Relaxed surfaces of AlSb (F-43m)

Miller indices refer to the conventional cell with roughly a = 6.2 Å. A slab's termination, or an adsorbate's site, needn't be the most stable one. Unless it was free, the lattice is the bulk crystal's, which may come from another functional.

A (210) slab (22 Al and 22 Sb atoms), relaxed in r2SCAN:
44
Lattice="6.1779 0 0 0 13.8141 0 0 0 29.4755" pbc="T T F"
Sb 5.28 2.719 7.353
Sb 4.738 11.692 8.193
Al 5.925 0.299 8.405
Sb 1.245 4.594 8.448
Al 1.803 7.409 8.624
Al 3.279 2.898 9.215
Al 0.03 9.545 9.208
Sb 4.41 7.517 9.732
Sb 1.861 0.693 9.918
Al 3.334 12.303 10.437
Al 6.076 5.506 10.614
Sb 1.61 10.357 11.248
Sb 4.658 3.437 11.431
Al 0.151 1.366 11.96
Al 3.124 8.281 11.958
Sb 1.54 6.233 12.648
Sb 4.719 13.119 12.61
Al 0.063 11.064 13.323
Al 3.086 4.165 13.434
Sb 4.682 8.973 14.003
Sb 1.609 2.055 14.093
Al 3.211 0 14.738
Al 0.02 6.907 14.738
Sb 1.609 11.759 15.383
Sb 4.682 4.841 15.473
Al 3.086 9.649 16.041
Al 0.063 2.751 16.153
Sb 1.54 7.581 16.828
Sb 4.719 0.695 16.866
Al 3.124 5.533 17.518
Al 0.151 12.448 17.516
Sb 4.658 10.377 18.044
Sb 1.61 3.457 18.227
Al 6.076 8.308 18.861
Al 3.334 1.511 19.038
Sb 1.861 13.121 19.558
Sb 4.41 6.297 19.744
Al 0.03 4.269 20.267
Al 3.279 10.916 20.261
Al 1.803 6.405 20.852
Sb 1.245 9.22 21.028
Al 5.925 13.515 21.07
Sb 4.738 2.122 21.282
Sb 5.28 11.096 22.122
